Relaxed structures: SnS2

In SnS2 at 2 GPa, every S atom was replaced by Se or Te. Each began in the structure of SnS2, and the atoms and the lattice relaxed at 2 GPa within its symmetry.

SnS2 (R-3m), at 2 GPa, relaxed in vdW-DF2 (SIESTA):
{"group": "R-3m", "cell": {"a": 3.852, "c": 51.546}, "sites": [["S", "6c", 0, 0, 0.1411], ["S", "6c", 0, 0, 0.2512], ["S", "6c", 0, 0, 0.3628], ["Sn", "3a", 0, 0, 0], ["Sn", "6c", 0, 0, 0.445]]}

SnSe2 (R-3m), at 2 GPa, relaxed in r2SCAN+D3(BJ) (VASP):
{"group": "R-3m", "cell": {"a": 3.796, "c": 53.572}, "sites": [["Se", "6c", 0, 0, 0.1406], ["Se", "6c", 0, 0, 0.2515], ["Se", "6c", 0, 0, 0.3627], ["Sn", "3a", 0, 0, 0], ["Sn", "6c", 0, 0, 0.4446]]}

SnSe2 (R-3m), at 2 GPa, relaxed in rev-vdW-DF2 (VASP):
{"group": "R-3m", "cell": {"a": 3.838, "c": 52.384}, "sites": [["Se", "6c", 0, 0, 0.142], ["Se", "6c", 0, 0, 0.2525], ["Se", "6c", 0, 0, 0.3639], ["Sn", "3a", 0, 0, 0], ["Sn", "6c", 0, 0, 0.4449]]}

SnSe2 (R-3m), at 2 GPa, relaxed in vdW-DF2 (SIESTA):
{"group": "R-3m", "cell": {"a": 4.066, "c": 53.533}, "sites": [["Se", "6c", 0, 0, 0.1423], ["Se", "6c", 0, 0, 0.2524], ["Se", "6c", 0, 0, 0.3639], ["Sn", "3a", 0, 0, 0], ["Sn", "6c", 0, 0, 0.4451]]}

SnTe2 (R-3m), at 2 GPa, relaxed in r2SCAN+D3(BJ) (VASP):
{"group": "R-3m", "cell": {"a": 4.138, "c": 54.611}, "sites": [["Sn", "3a", 0, 0, 0], ["Sn", "6c", 0, 0, 0.4454], ["Te", "6c", 0, 0, 0.1438], ["Te", "6c", 0, 0, 0.2534], ["Te", "6c", 0, 0, 0.365]]}

SnTe2 (R-3m), at 2 GPa, relaxed in rev-vdW-DF2 (VASP):
{"group": "R-3m", "cell": {"a": 4.207, "c": 53.144}, "sites": [["Sn", "3a", 0, 0, 0], ["Sn", "6c", 0, 0, 0.4452], ["Te", "6c", 0, 0, 0.1451], ["Te", "6c", 0, 0, 0.2558], ["Te", "6c", 0, 0, 0.3663]]}

SnTe2 (R-3m), at 2 GPa, relaxed in vdW-DF2 (SIESTA):
{"group": "R-3m", "cell": {"a": 4.486, "c": 55.003}, "sites": [["Sn", "3a", 0, 0, 0], ["Sn", "6c", 0, 0, 0.4453], ["Te", "6c", 0, 0, 0.145], ["Te", "6c", 0, 0, 0.2554], ["Te", "6c", 0, 0, 0.366]]}
